Relaxed structures: Mg2AuZn3

In Mg2AuZn3, every Mg atom was replaced by Al, Ag or Cd. Each began in the structure of Mg2AuZn3, and the atoms and the lattice relaxed within its symmetry.

Mg2AuZn3 (R-3m), relaxed in LDA (GPAW):
{"group": "R-3m", "cell": {"a": 5.028, "c": 12.928}, "sites": [["Au", "3a", 0, 0, 0], ["Mg", "6c", 0, 0, 0.3743], ["Zn", "9d", 0, 0.5, 0.5]]}

Al2AuZn3 (R-3m), unstable to distortion according to a learned potential, relaxed in PBEsol (our DFT code):
{"group": "R-3m", "cell": {"a": 5.094, "c": 12.757}, "sites": [["Al", "6c", 0, 0, 0.3772], ["Au", "3a", 0, 0, 0], ["Zn", "9d", 0, 0.5, 0.5]]}

Ag2AuZn3 (R-3m), relaxed in PBEsol (our DFT code):
{"group": "R-3m", "cell": {"a": 5.054, "c": 12.652}, "sites": [["Ag", "6c", 0, 0, 0.3789], ["Au", "3a", 0, 0, 0], ["Zn", "9d", 0, 0.5, 0.5]]}

Ag2AuZn3 (R-3m), relaxed in LDA (GPAW):
{"group": "R-3m", "cell": {"a": 4.98, "c": 12.563}, "sites": [["Ag", "6c", 0, 0, 0.3798], ["Au", "3a", 0, 0, 0], ["Zn", "9d", 0, 0.5, 0.5]]}

Cd2AuZn3 (R-3m), relaxed in LDA (GPAW):
{"group": "R-3m", "cell": {"a": 5.187, "c": 12.404}, "sites": [["Au", "3a", 0, 0, 0], ["Cd", "6c", 0, 0, 0.376], ["Zn", "9d", 0, 0.5, 0.5]]}

Al2AuZn3 (R-3m), held on the lattice of Mg2AuZn3, relaxed in LDA (GPAW):
{"group": "R-3m", "cell": {"a": 5.029, "c": 12.928}, "sites": [["Al", "6c", 0, 0, 0.3802], ["Au", "3a", 0, 0, 0], ["Zn", "9d", 0, 0.5, 0.5]]}
